Relaxed structures from a DFT study of Al(CH3CH(CH2)CH3)3 adsorbed on Al-terminated θ-CuAl2(001) precovered with 1.1 acac per nm²

They can include metastable forms and reference structures, such as a clean host or a free molecule. Learned potentials proposed many of the starting structures, and made any amorphous part.

A slab (Al81C22Cu30H41O4), relaxed in rev-vdW-DF2 with the first 60 atoms held:
178
Lattice="13.5152 0 0 0 13.5152 0 0 0 27.5" pbc="T T F"
Al 2.275 0.068 6
Al 5.474 0.428 6
Al 13.447 2.275 6
Al 3.131 2.635 6
Al 7.681 2.771 6
Al 10.88 3.131 6
Al 5.338 4.978 6
Al 8.537 5.338 6
Al 13.087 5.474 6
Al 2.771 5.834 6
Al 10.744 7.681 6
Al 0.428 8.041 6
Al 4.978 8.177 6
Al 8.177 8.537 6
Al 2.635 10.384 6
Al 5.834 10.744 6
Al 10.384 10.88 6
Al 0.068 11.24 6
Al 8.041 13.087 6
Al 11.24 13.447 6
Cu 0 0 7.218
Cu 9.461 1.352 7.218
Cu 5.406 2.703 7.218
Cu 1.352 4.055 7.218
Cu 10.812 5.406 7.218
Cu 6.758 6.758 7.218
Cu 2.703 8.109 7.218
Cu 12.164 9.461 7.218
Cu 8.109 10.812 7.218
Cu 4.055 12.164 7.218
Al 3.987 0.924 8.435
Al 7.186 1.284 8.435
Al 11.736 1.419 8.435
Al 1.419 1.779 8.435
Al 9.393 3.627 8.435
Al 12.591 3.987 8.435
Al 3.627 4.122 8.435
Al 6.826 4.482 8.435
Al 1.284 6.33 8.435
Al 4.482 6.69 8.435
Al 9.033 6.826 8.435
Al 12.232 7.186 8.435
Al 6.69 9.033 8.435
Al 9.889 9.393 8.435
Al 0.924 9.529 8.435
Al 4.122 9.889 8.435
Al 12.096 11.736 8.435
Al 1.779 12.096 8.435
Al 6.33 12.232 8.435
Al 9.529 12.591 8.435
Cu 0 0 9.653
Cu 9.461 1.352 9.653
Cu 5.406 2.703 9.653
Cu 1.352 4.055 9.653
Cu 10.812 5.406 9.653
Cu 6.758 6.758 9.653
Cu 2.703 8.109 9.653
Cu 12.164 9.461 9.653
Cu 8.109 10.812 9.653
Cu 4.055 12.164 9.653
Al 2.791 5.829 10.748
Al 10.41 10.945 10.739
Al 2.261 0.099 10.784
Al 3.109 2.627 10.789
Al 7.685 2.753 10.832
Al 10.921 3.137 10.781
Al 5.32 4.998 10.818
Al 8.537 5.291 10.761
Al 10.649 7.705 10.78
Al 0.448 7.992 10.819
Al 2.643 10.394 10.823
Al 5.829 10.71 10.771
Al 0.098 11.246 10.796
Al 8.005 13.082 10.815
Al 5.456 0.431 10.852
Al 13.466 2.303 10.863
Al 13.098 5.444 10.87
Al 5.001 8.166 10.915
Al 8.099 8.549 10.936
Al 11.258 13.476 10.85
Cu 9.442 1.324 12.136
Cu 5.392 2.692 12.14
Cu 1.361 4.053 12.102
Cu 10.84 5.442 12.133
Cu 6.769 6.728 12.084
Cu 12.188 9.426 12.133
Cu 8.089 10.779 12.118
Cu 4.012 12.231 12.121
Cu 13.511 0.085 12.17
Cu 2.753 8.145 12.179
Al 3.693 1.046 13.011
Al 11.732 1.633 13.036
Al 3.686 4.268 13.002
Al 6.934 4.423 13.047
Al 12.393 7.155 12.962
Al 9.922 9.415 13.013
Al 0.986 9.691 13.036
Al 4.314 9.977 13.025
Al 9.608 12.511 13.04
Al 7.127 1.155 13.089
Al 9.446 3.612 13.111
Al 8.971 6.653 13.146
Al 12.113 11.733 13.095
Al 6.298 12.162 13.124
Al 1.656 6.237 13.217
Al 1.749 12.181 13.158
Al 4.563 6.758 13.35
Al 12.622 4.096 13.354
Al 1.2 1.96 13.475
Al 6.662 8.878 13.566
O 0.114 6.534 14.238
O 9.348 8.127 14.243
O 5.483 7.498 14.81
C 13.212 5.233 14.98
C 8.075 8.534 15.022
H 1.706 13.188 15.164
O 0.923 2.424 15.324
H 11.74 0.271 15.419
H 8.867 10.539 15.399
H 9.275 0.609 15.455
H 11.255 6.072 15.464
H 10.838 2.558 15.745
H 3.562 2.994 15.702
C 0.955 4.814 15.666
C 6.339 6.892 15.682
H 2.935 10.659 15.68
H 4.114 12.921 15.67
C 1.512 3.592 15.805
H 5.41 4.966 15.815
C 7.618 7.336 15.775
C 12.143 5.658 15.973
C 8.501 9.656 15.953
H 0.536 12.188 16.049
H 1.503 5.632 16.158
C 1.325 12.953 16.196
C 11.864 0.778 16.404
C 9.352 1.158 16.408
H 8.537 1.903 16.432
C 2.844 3.382 16.451
C 5.771 5.769 16.482
H 8.281 6.882 16.523
C 10.732 1.81 16.562
H 11.816 4.783 16.554
H 9.299 9.323 16.642
H 7.639 9.982 16.555
Al 0.3 1.116 16.729
H 12.528 6.418 16.677
C 2.666 10.84 16.738
C 3.81 13.068 16.723
H 3.731 0.636 16.897
H 3.235 4.317 16.867
H 1.736 10.285 16.94
C 2.49 12.342 16.999
H 4.903 6.119 17.065
H 11.668 13.468 17.13
H 9.177 0.436 17.224
H 6.519 5.35 17.167
H 2.787 2.633 17.253
H 3.467 10.412 17.362
H 4.623 12.682 17.359
C 10.781 2.572 17.889
H 11.715 3.137 18.01
H 9.939 3.279 17.967
H 2.266 12.453 18.074
H 0.766 3.077 18.339
C 0.652 1.988 18.507
H 10.708 1.872 18.739
H 2.652 1.17 18.855
H 13.217 1.904 19.067
C 1.771 1.488 19.445
H 0.876 13.006 19.585
H 2.649 3.449 19.854
C 1.29 0.271 20.242
C 2.247 2.584 20.406
H 2.102 13.337 20.835
H 0.489 0.571 20.938
H 1.406 2.945 21.02
H 3.034 2.22 21.086

A slab (Al81C22Cu30H41O4), relaxed in rev-vdW-DF2 with the first 60 atoms held:
178
Lattice="13.5152 0 0 0 13.5152 0 0 0 27.5" pbc="T T F"
Al 2.275 0.068 6
Al 5.474 0.428 6
Al 13.447 2.275 6
Al 3.131 2.635 6
Al 7.681 2.771 6
Al 10.88 3.131 6
Al 5.338 4.978 6
Al 8.537 5.338 6
Al 13.087 5.474 6
Al 2.771 5.834 6
Al 10.744 7.681 6
Al 0.428 8.041 6
Al 4.978 8.177 6
Al 8.177 8.537 6
Al 2.635 10.384 6
Al 5.834 10.744 6
Al 10.384 10.88 6
Al 0.068 11.24 6
Al 8.041 13.087 6
Al 11.24 13.447 6
Cu 0 0 7.218
Cu 9.461 1.352 7.218
Cu 5.406 2.703 7.218
Cu 1.352 4.055 7.218
Cu 10.812 5.406 7.218
Cu 6.758 6.758 7.218
Cu 2.703 8.109 7.218
Cu 12.164 9.461 7.218
Cu 8.109 10.812 7.218
Cu 4.055 12.164 7.218
Al 3.987 0.924 8.435
Al 7.186 1.284 8.435
Al 11.736 1.419 8.435
Al 1.419 1.779 8.435
Al 9.393 3.627 8.435
Al 12.591 3.987 8.435
Al 3.627 4.122 8.435
Al 6.826 4.482 8.435
Al 1.284 6.33 8.435
Al 4.482 6.69 8.435
Al 9.033 6.826 8.435
Al 12.232 7.186 8.435
Al 6.69 9.033 8.435
Al 9.889 9.393 8.435
Al 0.924 9.529 8.435
Al 4.122 9.889 8.435
Al 12.096 11.736 8.435
Al 1.779 12.096 8.435
Al 6.33 12.232 8.435
Al 9.529 12.591 8.435
Cu 0 0 9.653
Cu 9.461 1.352 9.653
Cu 5.406 2.703 9.653
Cu 1.352 4.055 9.653
Cu 10.812 5.406 9.653
Cu 6.758 6.758 9.653
Cu 2.703 8.109 9.653
Cu 12.164 9.461 9.653
Cu 8.109 10.812 9.653
Cu 4.055 12.164 9.653
Al 2.278 0.109 10.77
Al 5.474 0.428 10.834
Al 3.116 2.631 10.812
Al 7.689 2.754 10.833
Al 10.92 3.132 10.788
Al 5.31 4.997 10.821
Al 8.537 5.29 10.753
Al 2.773 5.839 10.777
Al 10.644 7.705 10.774
Al 0.445 7.996 10.82
Al 2.646 10.384 10.825
Al 5.83 10.695 10.771
Al 10.408 10.949 10.758
Al 0.097 11.252 10.817
Al 8.019 13.077 10.822
Al 13.469 2.307 10.905
Al 13.097 5.448 10.868
Al 4.99 8.151 10.924
Al 8.093 8.545 10.942
Al 11.255 13.49 10.851
Cu 9.433 1.33 12.133
Cu 5.409 2.691 12.136
Cu 1.372 4.072 12.079
Cu 10.844 5.437 12.118
Cu 6.765 6.719 12.083
Cu 8.097 10.772 12.126
Cu 4.048 12.204 12.091
Cu 0.001 0.081 12.163
Cu 2.733 8.11 12.195
Cu 12.192 9.45 12.15
Al 3.794 0.985 13.023
Al 3.688 4.239 13.027
Al 6.948 4.418 13.044
Al 12.381 7.164 12.951
Al 9.914 9.375 13.009
Al 4.306 9.958 13.029
Al 7.133 1.157 13.098
Al 11.709 1.597 13.071
Al 9.47 3.612 13.121
Al 8.968 6.62 13.141
Al 1.001 9.681 13.056
Al 12.078 11.772 13.102
Al 1.787 12.171 13.086
Al 6.309 12.159 13.118
Al 9.574 12.534 13.079
Al 12.644 4.056 13.348
Al 1.65 6.189 13.313
Al 4.554 6.732 13.346
Al 1.328 1.908 13.389
Al 6.65 8.851 13.587
O 0.059 6.548 14.246
O 9.338 8.085 14.245
O 5.48 7.481 14.801
O 0.914 2.534 15.035
C 13.155 5.225 14.963
C 8.072 8.498 15.036
H 11.154 6.015 15.368
H 8.883 10.494 15.42
H 3.558 12.531 15.368
H 0.249 13.269 15.495
C 1.401 3.56 15.744
C 0.862 4.813 15.706
C 6.32 6.869 15.686
H 13.102 11.642 15.685
H 5.347 4.961 15.814
C 7.601 7.303 15.789
C 12.015 5.582 15.905
H 2.957 9.404 15.906
H 3.404 2.829 15.996
C 8.527 9.605 15.972
H 2.897 0.447 16.126
H 0.364 9.484 16.138
H 5.624 11.454 16.155
H 2.876 7.688 16.34
C 0.001 12.503 16.254
H 11.669 4.659 16.399
H 1.283 5.55 16.404
C 3.316 12.965 16.363
C 5.727 5.754 16.483
H 8.255 6.845 16.542
H 11.609 13.477 16.532
H 5.255 0.362 16.631
C 2.582 3.237 16.611
H 0.362 7.784 16.615
H 9.341 9.257 16.634
H 7.683 9.927 16.601
H 12.328 6.291 16.69
C 2.953 8.703 16.764
C 0.458 8.805 17.006
Al 1.756 11.919 17.017
H 4.866 6.119 17.067
H 2.942 4.119 17.156
H 6.467 5.318 17.166
C 5.432 11.821 17.178
C 4.628 13.123 17.151
C 12.418 13.069 17.174
H 2.31 2.453 17.336
H 3.933 8.791 17.26
H 13.389 1.497 17.367
H 11.391 11.163 17.444
C 1.796 9.005 17.718
H 13.12 9.007 17.674
H 4.887 11.029 17.716
H 6.404 11.964 17.676
C 12.958 0.716 18.012
C 11.79 11.988 18.055
C 1.916 10.42 18.32
H 1.845 8.263 18.541
C 4.376 0.124 18.57
H 3.819 1.073 18.559
H 12.169 1.173 18.63
H 0.235 0.365 18.702
H 10.963 12.397 18.657
H 12.531 11.561 18.751
H 2.876 10.508 18.86
H 5.32 0.295 19.111
H 1.127 10.551 19.085
H 3.788 12.909 19.153

A slab (Al81C22Cu30H41O4), relaxed in rev-vdW-DF2 with the first 60 atoms held:
178
Lattice="13.5152 0 0 0 13.5152 0 0 0 35" pbc="T T F"
Al 2.275 0.068 6
Al 5.474 0.428 6
Al 13.447 2.275 6
Al 3.131 2.635 6
Al 7.681 2.771 6
Al 10.88 3.131 6
Al 5.338 4.978 6
Al 8.537 5.338 6
Al 13.087 5.474 6
Al 2.771 5.834 6
Al 10.744 7.681 6
Al 0.428 8.041 6
Al 4.978 8.177 6
Al 8.177 8.537 6
Al 2.635 10.384 6
Al 5.834 10.744 6
Al 10.384 10.88 6
Al 0.068 11.24 6
Al 8.041 13.087 6
Al 11.24 13.447 6
Cu 0 0 7.218
Cu 9.461 1.352 7.218
Cu 5.406 2.703 7.218
Cu 1.352 4.055 7.218
Cu 10.812 5.406 7.218
Cu 6.758 6.758 7.218
Cu 2.703 8.109 7.218
Cu 12.164 9.461 7.218
Cu 8.109 10.812 7.218
Cu 4.055 12.164 7.218
Al 3.987 0.924 8.435
Al 7.186 1.284 8.435
Al 11.736 1.419 8.435
Al 1.419 1.779 8.435
Al 9.393 3.627 8.435
Al 12.591 3.987 8.435
Al 3.627 4.122 8.435
Al 6.826 4.482 8.435
Al 1.284 6.33 8.435
Al 4.482 6.69 8.435
Al 9.033 6.826 8.435
Al 12.232 7.186 8.435
Al 6.69 9.033 8.435
Al 9.889 9.393 8.435
Al 0.924 9.529 8.435
Al 4.122 9.889 8.435
Al 12.096 11.736 8.435
Al 1.779 12.096 8.435
Al 6.33 12.232 8.435
Al 9.529 12.591 8.435
Cu 0 0 9.653
Cu 9.461 1.352 9.653
Cu 5.406 2.703 9.653
Cu 1.352 4.055 9.653
Cu 10.812 5.406 9.653
Cu 6.758 6.758 9.653
Cu 2.703 8.109 9.653
Cu 12.164 9.461 9.653
Cu 8.109 10.812 9.653
Cu 4.055 12.164 9.653
Al 2.262 0.065 10.803
Al 5.464 0.448 10.838
Al 3.089 2.59 10.774
Al 7.687 2.798 10.841
Al 5.383 4.95 10.828
Al 13.075 5.437 10.833
Al 2.822 5.805 10.787
Al 10.71 7.685 10.794
Al 0.412 8.008 10.8
Al 5.014 8.203 10.815
Al 8.178 8.521 10.805
Al 2.659 10.397 10.84
Al 10.368 10.887 10.835
Al 0.104 11.233 10.81
Al 8.011 13.122 10.759
Al 11.232 13.439 10.762
Al 13.374 2.276 10.886
Al 10.852 3.161 10.905
Al 8.546 5.305 10.883
Al 5.853 10.777 10.886
Cu 9.527 1.417 12.076
Cu 5.403 2.679 12.129
Cu 1.231 4.038 12.148
Cu 10.85 5.41 12.051
Cu 2.721 8.134 12.123
Cu 12.15 9.476 12.128
Cu 13.513 13.502 12.121
Cu 6.786 6.673 12.178
Cu 8.107 10.816 12.157
Cu 4.109 12.199 12.175
Al 3.7 1.002 13.039
Al 1.251 6.403 13.036
Al 11.969 11.718 13.039
Al 3.515 4.082 13.051
Al 4.417 6.648 13.058
Al 12.241 7.232 13.074
Al 6.724 8.984 13.132
Al 9.819 9.19 13.067
Al 0.945 9.614 13.075
Al 4.249 9.869 13.092
Al 1.812 12.092 13.116
Al 6.465 12.589 13.059
Al 9.423 12.649 13.104
Al 9.052 6.669 13.236
Al 11.574 0.875 13.316
Al 7.413 1.585 13.285
Al 1.173 1.837 13.338
Al 6.191 4.616 13.499
Al 9.688 3.641 13.61
Al 12.64 4.523 13.605
O 11.372 3.374 14.42
O 8.139 2.9 14.461
O 9.302 5.315 14.542
C 11.88 2.069 14.933
H 5.632 2.103 15.224
C 7.085 3.751 15.173
O 0.083 4.539 15.211
C 13.361 2.176 15.28
C 0.478 3.373 15.652
H 0.207 1.28 15.8
C 8.819 5.391 15.848
H 10.002 1.639 15.949
C 6.162 2.787 15.907
H 2.521 3.939 15.956
C 7.741 4.655 16.148
C 11.075 1.728 16.183
H 9.646 7.309 16.319
C 1.724 3.389 16.487
H 5.394 3.359 16.451
H 11.41 0.766 16.601
H 6.731 2.182 16.636
H 2.075 2.38 16.736
C 9.602 6.289 16.74
H 10.643 5.933 16.825
H 11.201 2.51 16.955
H 7.337 4.698 17.163
H 1.517 3.943 17.417
H 9.156 6.337 17.741
H 6.425 12.252 19.113
H 5.185 10.976 19.193
H 7.478 10.144 19.825
C 5.889 11.573 19.793
H 2.501 8.7 20.459
H 5.29 12.2 20.479
C 6.861 10.683 20.571
H 5.519 8.993 20.763
H 8.367 12.252 20.784
H 3.007 11.092 21.178
C 6.115 9.641 21.433
C 7.812 11.538 21.411
H 1.593 7.623 21.55
C 2.36 8.412 21.512
H 3.307 7.965 21.863
H 6.855 8.977 21.916
H 0.981 9.967 22.015
H 8.542 10.919 21.952
C 2.987 10.765 22.234
H 7.256 12.124 22.165
C 1.968 9.614 22.374
Al 4.853 10.362 22.796
H 2.626 11.634 22.815
C 1.795 9.189 23.834
H 1.016 8.418 23.939
H 7.775 9.538 23.941
H 2.732 8.767 24.236
H 5.739 8.013 24.445
H 1.517 10.042 24.472
C 5.325 10.789 24.679
H 5.74 11.818 24.683
C 7.703 9.917 24.971
H 8.09 10.947 24.976
H 4.359 10.877 25.212
C 5.74 8.423 25.472
C 6.261 9.863 25.478
H 8.366 9.303 25.6
H 4.71 8.367 25.857
H 6.367 7.76 26.087
H 6.273 10.202 26.532

A slab (Al80C10Cu30H14O4), relaxed in rev-vdW-DF2 with the first 60 atoms held:
138
Lattice="13.5152 0 0 0 13.5152 0 0 0 27.5" pbc="T T F"
Al 2.275 0.068 6
Al 5.474 0.428 6
Al 13.447 2.275 6
Al 3.131 2.635 6
Al 7.681 2.771 6
Al 10.88 3.131 6
Al 5.338 4.978 6
Al 8.537 5.338 6
Al 13.087 5.474 6
Al 2.771 5.834 6
Al 10.744 7.681 6
Al 0.428 8.041 6
Al 4.978 8.177 6
Al 8.177 8.537 6
Al 2.635 10.384 6
Al 5.834 10.744 6
Al 10.384 10.88 6
Al 0.068 11.24 6
Al 8.041 13.087 6
Al 11.24 13.447 6
Cu 0 0 7.218
Cu 9.461 1.352 7.218
Cu 5.406 2.703 7.218
Cu 1.352 4.055 7.218
Cu 10.812 5.406 7.218
Cu 6.758 6.758 7.218
Cu 2.703 8.109 7.218
Cu 12.164 9.461 7.218
Cu 8.109 10.812 7.218
Cu 4.055 12.164 7.218
Al 3.987 0.924 8.435
Al 7.186 1.284 8.435
Al 11.736 1.419 8.435
Al 1.419 1.779 8.435
Al 9.393 3.627 8.435
Al 12.591 3.987 8.435
Al 3.627 4.122 8.435
Al 6.826 4.482 8.435
Al 1.284 6.33 8.435
Al 4.482 6.69 8.435
Al 9.033 6.826 8.435
Al 12.232 7.186 8.435
Al 6.69 9.033 8.435
Al 9.889 9.393 8.435
Al 0.924 9.529 8.435
Al 4.122 9.889 8.435
Al 12.096 11.736 8.435
Al 1.779 12.096 8.435
Al 6.33 12.232 8.435
Al 9.529 12.591 8.435
Cu 0 0 9.653
Cu 9.461 1.352 9.653
Cu 5.406 2.703 9.653
Cu 1.352 4.055 9.653
Cu 10.812 5.406 9.653
Cu 6.758 6.758 9.653
Cu 2.703 8.109 9.653
Cu 12.164 9.461 9.653
Cu 8.109 10.812 9.653
Cu 4.055 12.164 9.653
Al 2.29 0.077 10.814
Al 5.528 0.429 10.775
Al 13.4 2.296 10.782
Al 3.144 2.624 10.767
Al 10.845 3.158 10.815
Al 13.125 5.521 10.759
Al 2.818 5.829 10.814
Al 10.743 7.664 10.841
Al 0.449 8.046 10.791
Al 4.977 8.126 10.842
Al 8.198 8.5 10.76
Al 2.612 10.397 10.81
Al 5.843 10.706 10.814
Al 0.053 11.221 10.833
Al 8.05 13.1 10.811
Al 11.215 13.419 10.813
Al 7.689 2.811 10.879
Al 5.337 4.955 10.901
Al 8.52 5.324 10.858
Al 10.376 10.847 10.884
Cu 5.422 2.759 12.083
Cu 1.418 4.05 12.095
Cu 10.836 5.444 12.123
Cu 2.733 8.165 12.092
Cu 8.127 10.813 12.144
Cu 4.067 12.157 12.123
Cu 0.009 13.483 12.134
Cu 9.452 1.427 12.169
Cu 6.615 6.654 12.164
Cu 12.113 9.412 12.174
Al 11.827 1.454 13.05
Al 1.48 1.697 13.026
Al 12.589 7.093 13.032
Al 4.291 9.91 13.032
Al 6.398 12.414 13.05
Al 4.071 0.868 13.088
Al 12.711 4.036 13.054
Al 6.797 8.984 13.097
Al 9.75 9.034 13.057
Al 0.892 9.485 13.128
Al 11.989 11.743 13.09
Al 1.76 11.965 13.078
Al 9.517 12.633 13.127
Al 7.187 1.417 13.224
Al 3.484 3.52 13.347
Al 1.653 6.25 13.264
Al 8.811 6.516 13.293
Al 10.083 3.479 13.468
Al 4.537 7.209 13.573
Al 6.587 4.445 13.787
O 3.242 6.057 14.302
O 8.204 5.173 14.505
O 7.045 2.713 14.605
C 3.687 4.786 14.928
C 9.28 4.33 15.173
H 10.691 6.006 15.211
O 5.35 7.295 15.259
C 5.135 4.936 15.416
H 1.716 4.407 15.768
C 7.641 2.579 15.854
C 10.221 5.281 15.896
C 5.637 6.186 15.863
C 8.694 3.362 16.131
H 5.396 4.11 16.092
C 2.76 4.516 16.107
H 7.016 0.568 16.243
H 11.035 4.708 16.367
H 3.043 3.58 16.613
C 7.01 1.556 16.736
H 9.69 5.843 16.684
H 7.411 6.994 16.747
H 2.805 5.342 16.841
H 5.952 1.8 16.933
C 6.596 6.304 17.007
H 9.174 3.264 17.109
H 7.005 5.33 17.302
H 7.542 1.478 17.692
H 6.052 6.739 17.863
